Relaxed structures from a DFT study of S on C's site at the double Shockley stacking fault (6,2) on (0001) in SiC (P63mc); 4H polytype

They can include metastable forms, forms that only their symmetry keeps from distorting, and reference structures, such as a clean host or a free molecule. Many lattices were held, and may come from another functional. Learned potentials proposed many of the starting structures, and made any amorphous part.

A periodic cell with the fault and a point defect at one site (143 C, 1 S and 144 Si atoms), relaxed in r2SCAN:
288
Lattice="9.2277 -5.3276 0 0 10.6552 0 -1.538 0.8879 30.1994" pbc="T T T"
Si 7.663 -2.651 0.021
Si 6.158 -0.003 0.021
Si 9.201 0.016 0.021
Si 7.717 2.676 0.022
Si 3.077 5.333 0.021
Si 6.176 5.344 0.022
Si 9.223 5.324 0.021
Si 1.536 7.961 0.02
Si 4.615 7.96 0.021
Si 3.074 -0.301 0.121
Si 1.276 2.812 0.122
Si 4.889 2.822 0.127
C 7.685 -2.663 1.903
C 0.002 -0.001 1.901
C 3.079 -0.014 1.932
C 6.153 0 1.901
C 1.528 2.671 1.932
C 4.629 2.67 1.935
C 7.7 2.665 1.903
C -0.003 5.332 1.903
C 3.078 5.326 1.901
C 6.16 5.333 1.903
C 1.538 7.984 1.902
C 4.618 7.984 1.902
Si 7.688 -4.434 2.545
Si 6.148 -1.783 2.545
Si 1.534 0.884 2.547
Si 7.695 0.895 2.543
Si 3.076 3.558 2.55
Si 1.531 6.213 2.545
Si 4.624 6.215 2.543
Si 0.005 8.872 2.545
Si 4.622 0.883 2.55
Si -0.023 3.566 2.554
Si 6.181 3.566 2.553
Si 3.079 8.85 2.554
C 7.693 -4.438 4.43
C 6.15 -1.775 4.429
C 1.539 0.888 4.427
C 4.615 0.888 4.429
C 7.689 0.889 4.428
C -0.005 3.555 4.434
C 3.077 3.552 4.428
C 6.159 3.555 4.434
C 1.539 6.213 4.429
C 4.615 6.213 4.428
C 0.004 8.88 4.429
C 3.077 8.873 4.434
Si 7.688 -2.663 5.063
Si 0.001 0 5.062
Si 3.077 -0.002 5.059
Si 6.154 0 5.062
Si 1.537 2.665 5.059
Si 4.617 2.665 5.06
Si 7.694 2.665 5.063
Si -0.001 5.331 5.063
Si 3.077 5.329 5.062
Si 6.155 5.331 5.063
Si 1.538 7.989 5.063
Si 4.616 7.989 5.063
C 4.615 -2.663 6.939
C 7.689 -2.661 6.94
C 0.001 0.002 6.939
C 3.076 0.002 6.936
C 6.152 0.002 6.939
C 1.538 2.666 6.936
C 4.615 2.667 6.937
C 7.691 2.666 6.939
C 0 5.331 6.939
C 3.076 5.33 6.939
C 6.153 5.331 6.939
C 1.538 7.993 6.94
Si 6.152 -3.549 7.578
Si 1.538 -0.886 7.577
Si 4.614 -0.886 7.576
Si 7.69 -0.885 7.578
Si 0 1.779 7.577
Si 3.076 1.778 7.574
Si 6.153 1.779 7.577
Si 1.538 4.442 7.576
Si 4.615 4.443 7.577
Si 7.69 4.442 7.577
Si 0 7.106 7.578
Si 3.077 7.106 7.578
C 6.151 -3.548 9.461
C 1.538 -0.884 9.46
C 4.613 -0.884 9.46
C 7.69 -0.884 9.461
C 0 1.78 9.46
C 3.076 1.78 9.458
C 6.152 1.78 9.46
C 1.537 4.443 9.459
C 4.614 4.444 9.46
C 7.689 4.443 9.46
C 0 7.107 9.461
C 3.076 7.107 9.461
Si 4.614 -2.659 10.092
Si 7.689 -2.66 10.092
Si 0 0.003 10.091
Si 3.076 0.004 10.091
Si 6.151 0.004 10.091
Si 1.539 2.668 10.091
Si 4.613 2.667 10.091
Si 7.69 2.668 10.092
Si 0.001 5.331 10.092
Si 3.075 5.331 10.091
Si 6.152 5.332 10.092
Si 1.538 7.995 10.092
C 4.615 -2.66 11.97
C 7.69 -2.661 11.969
C 0 0.003 11.969
C 3.077 0.004 11.97
C 6.152 0.003 11.969
C 1.539 2.667 11.97
C 4.614 2.667 11.969
C 7.69 2.668 11.97
C 0.001 5.331 11.97
C 3.076 5.331 11.969
C 6.152 5.331 11.971
C 1.538 7.995 11.97
Si 7.692 -4.436 12.6
Si 3.075 -1.773 12.601
Si 6.153 -1.772 12.6
Si 1.537 0.891 12.601
Si 4.616 0.892 12.6
Si 7.689 0.891 12.601
Si -0.001 3.554 12.601
Si 3.078 3.556 12.6
Si 6.151 3.554 12.601
Si 1.54 6.22 12.6
Si 4.613 6.218 12.601
Si 0.002 8.883 12.6
C 7.69 -4.437 14.482
C 3.076 -1.773 14.48
C 6.152 -1.773 14.482
C 1.538 0.891 14.48
C 4.614 0.891 14.482
C 7.69 0.891 14.48
C 0 3.555 14.481
C 3.076 3.555 14.482
C 6.151 3.555 14.481
C 1.539 6.219 14.482
C 4.614 6.219 14.481
C 0 8.883 14.482
Si 6.15 -3.55 15.109
Si 1.54 -0.884 15.106
Si 4.612 -0.886 15.109
Si 7.692 -0.884 15.106
Si 0.002 1.78 15.106
Si 3.074 1.777 15.109
Si 6.154 1.78 15.106
Si 1.536 4.441 15.109
Si 4.616 4.444 15.106
Si 7.687 4.441 15.109
Si -0.002 7.105 15.109
Si 3.078 7.107 15.106
C 6.151 -3.551 16.992
C 1.537 -0.886 16.993
C 4.613 -0.887 16.991
C 7.689 -0.887 16.993
C 0 1.777 16.993
C 3.075 1.777 16.992
C 6.151 1.777 16.992
C 1.537 4.441 16.992
C 4.613 4.441 16.993
C 7.689 4.441 16.992
C -0.001 7.105 16.991
C 3.075 7.105 16.992
Si 4.615 -2.662 17.611
Si 7.686 -2.664 17.615
Si 3.077 0.002 17.611
Si 6.149 -0.001 17.615
Si 1.539 2.666 17.611
Si 4.611 2.663 17.615
Si 7.691 2.666 17.611
Si 0.001 5.33 17.611
Si 3.073 5.327 17.615
Si 6.153 5.329 17.611
Si 1.535 7.991 17.615
Si -0.003 10.654 17.615
C 7.687 -2.665 19.502
C 3.074 -0.001 19.503
C 6.15 -0.001 19.502
C 1.535 2.663 19.504
C 4.612 2.663 19.502
C 7.687 2.662 19.502
C -0.002 5.327 19.503
C 3.074 5.327 19.503
C 6.149 5.326 19.503
C 1.536 7.991 19.502
C 4.611 7.99 19.502
C -0.003 10.654 19.502
Si 6.15 -1.777 20.115
Si 1.533 0.885 20.119
Si 4.614 0.887 20.115
Si 7.685 0.886 20.12
Si -0.005 3.55 20.119
Si 6.148 3.549 20.12
Si 3.075 3.552 20.114
Si 1.537 6.216 20.115
Si 4.609 6.214 20.12
Si 7.688 6.215 20.115
Si -0.002 8.878 20.115
Si 3.072 8.877 20.12
C 6.146 -1.779 22.012
C 1.534 0.883 22.013
C 4.611 0.884 22.013
C 7.686 0.886 22.013
C -0.005 3.55 22.013
C 3.073 3.549 22.012
C 6.15 3.549 22.013
C 1.534 6.214 22.013
C 4.611 6.214 22.013
C 7.684 6.212 22.013
C -0.005 8.875 22.012
C 3.073 8.875 22.013
Si 4.609 -0.892 22.634
Si 7.681 -0.889 22.625
Si -0.005 1.771 22.623
Si 3.073 1.771 22.626
Si 6.148 1.773 22.631
Si 1.533 4.438 22.626
Si 4.615 4.439 22.625
Si 7.686 4.435 22.634
Si -0.005 7.099 22.634
Si 3.073 7.1 22.631
Si 6.148 7.1 22.634
Si 1.534 9.758 22.625
C 4.607 -0.895 24.538
C 7.675 -0.89 24.528
C -0.005 1.767 24.528
C 3.073 1.767 24.529
C 6.147 1.77 24.537
C 1.534 4.434 24.529
C 4.619 4.437 24.528
C 7.688 4.433 24.537
C -0.005 7.094 24.538
C 3.073 7.094 24.537
C 6.149 7.098 24.538
C 1.534 9.748 24.527
Si 1.535 0.864 25.113
Si 4.611 0.88 25.148
Si -0.018 3.553 25.114
Si 3.086 3.553 25.114
Si 1.534 6.211 25.148
Si 7.685 6.208 25.148
Si 6.144 -1.782 25.152
Si 7.684 0.884 25.151
Si 6.153 3.546 25.151
Si 4.613 6.212 25.151
Si -0.005 8.869 25.151
Si 3.073 8.869 25.151
C 6.148 -1.777 27.05
C 1.536 0.863 27.022
C 4.611 0.885 27.05
C 7.685 0.884 27.05
C -0.02 3.558 27.022
C 3.092 3.558 27.022
C 6.152 3.55 27.05
C 1.536 6.211 27.05
C 4.615 6.212 27.049
C 7.689 6.213 27.049
C -0.001 8.873 27.049
C 3.072 8.873 27.05
Si 1.535 2.659 27.405
Si 7.677 -2.669 27.671
Si 3.082 -0.012 27.67
Si 6.149 -0.002 27.682
Si 4.625 2.658 27.671
Si 7.687 2.66 27.681
Si -0.006 5.335 27.671
Si 3.078 5.336 27.672
Si 6.152 5.325 27.682
Si 1.536 7.987 27.682
Si 4.611 7.987 27.681
Si -0.009 10.644 27.671
C 4.614 -2.664 29.579
C 7.654 -2.67 29.575
C 3.097 -0.027 29.575
C 6.143 0.004 29.579
S 1.543 2.667 29.596
C 4.65 2.657 29.574
C 7.69 2.663 29.579
C 6.161 5.332 29.58
C -0.013 5.358 29.576
C 3.089 5.362 29.574
C 1.537 7.981 29.579
C -0.023 10.627 29.575

A periodic cell with the fault and a point defect at one site (143 C, 1 S and 144 Si atoms), relaxed in r2SCAN:
288
Lattice="9.2277 -5.3276 0 0 10.6552 0 -1.538 0.8879 30.1994" pbc="T T T"
Si 4.617 -2.665 -0.002
Si 6.146 0.003 0.004
Si 7.693 2.663 -0.002
Si 6.163 5.332 0.004
Si 1.54 7.98 0.003
C 4.617 -2.664 1.89
C 7.657 -2.669 1.886
C 3.1 -0.028 1.888
C 6.149 0.003 1.893
S 1.543 2.665 1.881
C 4.654 2.657 1.886
C 7.693 2.663 1.89
C 6.16 5.33 1.894
C -0.01 5.359 1.888
C 3.092 5.363 1.885
C 1.541 7.985 1.893
C -0.02 10.627 1.886
Si 6.13 -1.765 2.534
Si 4.623 0.885 2.53
Si 7.668 0.904 2.535
Si 6.179 3.561 2.536
Si 1.541 6.222 2.53
Si 4.637 6.232 2.536
Si 7.687 6.212 2.529
Si -0.001 8.852 2.534
Si 3.081 8.851 2.536
Si 8.972 -1.63 2.627
Si 1.537 0.592 2.626
Si 3.343 3.705 2.626
C 7.692 -4.438 4.423
C 6.148 -1.775 4.425
C 1.539 0.867 4.449
C 4.613 0.89 4.423
C 7.688 0.892 4.426
C -0.018 3.563 4.45
C 3.096 3.564 4.448
C 6.158 3.552 4.427
C 1.539 6.214 4.423
C 4.617 6.221 4.427
C -0.001 8.876 4.425
C 3.079 8.876 4.427
Si 4.615 -2.663 5.067
Si 7.671 -2.671 5.077
Si 3.093 -0.012 5.077
Si 6.153 0.001 5.06
Si 1.539 2.665 5.053
Si 4.634 2.657 5.077
Si 7.691 2.665 5.067
Si -0.002 5.35 5.077
Si 3.08 5.349 5.076
Si 6.152 5.328 5.06
Si 1.539 7.993 5.06
Si -0.016 10.643 5.076
C 4.614 -2.66 6.944
C 7.686 -2.662 6.946
C -0.003 0.001 6.945
C 3.08 0.001 6.946
C 6.152 0.003 6.938
C 1.538 2.667 6.929
C 4.618 2.665 6.946
C 7.69 2.667 6.944
C 0 5.335 6.946
C 3.077 5.335 6.946
C 6.152 5.331 6.939
C 1.538 7.995 6.938
Si 6.149 -3.55 7.586
Si 1.538 -0.886 7.583
Si 4.618 -0.886 7.586
Si 7.688 -0.883 7.583
Si -0.002 1.779 7.581
Si 3.078 1.779 7.581
Si 6.155 1.777 7.586
Si 1.539 4.445 7.581
Si 4.616 4.444 7.583
Si 7.687 4.442 7.586
Si 0.001 7.111 7.586
Si 3.076 7.111 7.586
C 6.152 -3.546 9.466
C 1.538 -0.882 9.463
C 4.616 -0.882 9.466
C 7.69 -0.882 9.463
C 0.001 1.782 9.461
C 3.076 1.783 9.462
C 6.153 1.781 9.466
C 1.539 4.445 9.462
C 4.614 4.446 9.463
C 7.69 4.446 9.466
C 0.001 7.111 9.466
C 3.076 7.11 9.466
Si 4.614 -2.658 10.1
Si 7.691 -2.658 10.098
Si 0.001 0.006 10.098
Si 3.076 0.006 10.098
Si 6.153 0.006 10.1
Si 1.538 2.669 10.098
Si 4.615 2.67 10.098
Si 7.69 2.669 10.1
Si 0 5.333 10.098
Si 3.077 5.334 10.098
Si 6.151 5.333 10.1
Si 1.539 7.998 10.1
C 4.615 -2.659 11.974
C 7.692 -2.659 11.974
C 0.002 0.005 11.974
C 3.077 0.005 11.973
C 6.154 0.005 11.976
C 1.539 2.668 11.973
C 4.615 2.668 11.974
C 7.691 2.668 11.974
C 0.002 5.332 11.973
C 3.078 5.332 11.974
C 6.153 5.332 11.974
C 1.54 7.997 11.976
Si 7.691 -4.436 12.607
Si 3.079 -1.771 12.606
Si 6.153 -1.772 12.608
Si 1.54 0.893 12.605
Si 4.615 0.892 12.607
Si 7.692 0.893 12.606
Si 0.003 3.556 12.606
Si 3.076 3.556 12.607
Si 6.154 3.556 12.606
Si 1.539 6.219 12.607
Si 4.616 6.22 12.606
Si 0.001 8.884 12.608
C 7.691 -4.437 14.485
C 3.078 -1.772 14.486
C 6.154 -1.773 14.485
C 1.54 0.891 14.485
C 4.615 0.891 14.485
C 7.692 0.891 14.486
C 0.002 3.555 14.485
C 3.077 3.555 14.485
C 6.154 3.555 14.486
C 1.54 6.219 14.485
C 4.616 6.219 14.486
C 0.002 8.883 14.485
Si 6.154 -3.549 15.112
Si 1.539 -0.886 15.114
Si 4.616 -0.885 15.112
Si 7.691 -0.886 15.114
Si 0.001 1.778 15.114
Si 3.078 1.778 15.112
Si 6.153 1.778 15.114
Si 1.54 4.442 15.112
Si 4.615 4.442 15.114
Si 7.692 4.442 15.112
Si 0.002 7.106 15.112
Si 3.077 7.106 15.114
C 6.154 -3.552 16.996
C 1.54 -0.888 16.996
C 4.616 -0.888 16.996
C 7.692 -0.888 16.996
C 0.002 1.776 16.996
C 3.078 1.776 16.996
C 6.153 1.776 16.995
C 1.54 4.439 16.996
C 4.615 4.439 16.996
C 7.692 4.439 16.996
C 0.002 7.103 16.996
C 3.078 7.103 16.995
Si 4.616 -2.665 17.619
Si 7.691 -2.665 17.618
Si 0.002 -0.001 17.618
Si 3.077 -0.001 17.619
Si 6.154 -0.001 17.618
Si 1.54 2.663 17.619
Si 4.615 2.663 17.617
Si 7.692 2.663 17.619
Si 0.002 5.327 17.619
Si 3.078 5.327 17.618
Si 6.153 5.327 17.619
Si 1.539 7.991 17.617
C 7.691 -2.667 19.507
C 3.076 -0.003 19.506
C 6.153 -0.003 19.507
C 1.539 2.661 19.506
C 4.615 2.661 19.506
C 7.69 2.661 19.506
C 0.001 5.324 19.507
C 3.077 5.325 19.507
C 6.153 5.324 19.506
C 1.539 7.988 19.506
C 4.615 7.988 19.506
C 0.001 10.652 19.507
Si 6.153 -1.779 20.123
Si 1.538 0.884 20.123
Si 4.615 0.885 20.123
Si 7.69 0.885 20.123
Si 0 3.548 20.124
Si 3.077 3.549 20.123
Si 6.152 3.548 20.123
Si 1.539 6.213 20.124
Si 4.614 6.212 20.123
Si 7.691 6.212 20.124
Si 0.001 8.876 20.123
Si 3.076 8.876 20.123
C 6.151 -1.78 22.016
C 1.538 0.883 22.017
C 4.613 0.884 22.015
C 7.69 0.884 22.017
C 0 3.547 22.017
C 3.076 3.547 22.016
C 6.152 3.547 22.016
C 1.538 6.211 22.017
C 4.614 6.211 22.016
C 7.689 6.211 22.017
C 0 8.874 22.015
C 3.076 8.875 22.016
Si 4.613 -0.892 22.635
Si 7.69 -0.892 22.635
Si 0 1.771 22.635
Si 3.076 1.771 22.636
Si 6.151 1.772 22.635
Si 1.538 4.435 22.635
Si 4.615 4.436 22.635
Si 7.689 4.433 22.635
Si 0 7.099 22.636
Si 3.077 7.099 22.635
Si 6.151 7.098 22.636
Si 1.538 9.762 22.635
C 4.613 -0.893 24.535
C 7.689 -0.894 24.537
C 0 1.768 24.537
C 3.076 1.769 24.537
C 6.15 1.77 24.535
C 1.54 4.433 24.537
C 4.616 4.434 24.535
C 7.691 4.43 24.535
C 0 7.096 24.537
C 3.078 7.097 24.535
C 6.152 7.097 24.538
C 1.538 9.758 24.535
Si 6.148 -1.781 25.146
Si 1.539 0.877 25.146
Si 7.687 0.884 25.146
Si 0.001 3.546 25.143
Si 3.081 3.547 25.146
Si 6.152 3.545 25.15
Si 1.542 6.212 25.146
Si 7.69 6.205 25.146
Si 3.076 8.873 25.15
Si 4.614 0.882 25.152
Si 4.615 6.209 25.152
Si 0.001 8.872 25.152
C 6.146 -1.777 27.042
C 1.541 0.876 27.041
C 4.615 0.884 27.049
C 7.685 0.889 27.041
C 6.153 3.548 27.045
C 3.085 3.55 27.042
C 1.546 6.217 27.042
C 4.616 6.212 27.049
C 7.69 6.204 27.042
C 0.002 8.875 27.049
C 3.077 8.876 27.045
C 0.001 3.548 27.051
Si 7.671 -2.679 27.638
Si 1.56 2.648 27.637
Si 0.002 5.348 27.637
Si 3.081 -0.007 27.673
Si 6.151 -0.002 27.674
Si 4.621 2.659 27.674
Si 7.69 2.665 27.673
Si 3.081 5.325 27.674
Si 6.151 5.32 27.673
Si 1.542 7.992 27.673
Si 4.611 7.987 27.673
Si 0.002 10.649 27.674
C 7.671 -2.677 29.547
C 1.562 2.65 29.546
C 0.003 5.351 29.546
C 4.613 -2.664 29.573
C 3.079 -0.004 29.574
C 6.152 0 29.577
C 4.62 2.663 29.574
C 7.69 2.664 29.574
C 3.082 5.328 29.577
C 6.154 5.323 29.573
C 1.543 7.992 29.574
C 0.003 10.651 29.577
Si 0.003 3.55 29.886
Si 6.14 -1.775 30.192
Si 1.544 0.875 30.193
Si 7.683 0.897 30.192
Si 3.091 3.553 30.192
Si 1.549 6.224 30.192
Si 7.687 6.201 30.192
